Relaxed structures from a DFT study of gaseous SiH3(OSiMe3); name: (trimethylsiloxy)silane

They can include metastable forms and fragments. An ion may have rearranged or come apart. Learned potentials proposed many of the starting structures.

The neutral form of SiH3(OSiMe3) (3 C, 12 H, 1 O and 2 Si atoms, singlet), relaxed in ωB97X-D3(BJ):
18
pbc="F F F"
Si -1.805 1.741 -0.856
H -1.11 2.166 -2.103
H -2.851 0.747 -1.221
H -2.452 2.923 -0.234
C 1.174 -0.075 1.928
Si 0.296 -0.183 0.29
C 1.506 -0.067 -1.126
C -0.69 -1.763 0.165
O -0.745 1.102 0.206
H 0.458 -0.119 2.763
H 1.885 -0.909 2.045
H 1.738 0.867 2.012
H 0.987 -0.101 -2.098
H 2.223 -0.904 -1.1
H 2.08 0.872 -1.082
H -1.426 -1.837 0.981
H -1.238 -1.816 -0.79
H -0.03 -2.643 0.222

The cation of SiH3(OSiMe3) (3 C, 12 H, 1 O and 2 Si atoms, charge +1, doublet), relaxed in ωB97X-D3(BJ):
18
pbc="F F F"
Si -2.059 1.896 -0.683
H -1.692 2.174 -2.088
H -3.386 1.26 -0.57
H -1.932 3.093 0.172
C 1.425 0.389 1.515
Si 0.137 -0.264 0.382
C 1.328 -0.451 -1.473
C -0.442 -1.997 0.553
O -0.931 0.779 -0.131
H 0.949 0.536 2.501
H 2.253 -0.325 1.641
H 1.819 1.36 1.182
H 0.546 -0.816 -2.15
H 2.071 -1.174 -1.116
H 1.645 0.593 -1.582
H -1.068 -2.043 1.463
H -1.06 -2.315 -0.299
H 0.399 -2.694 0.684
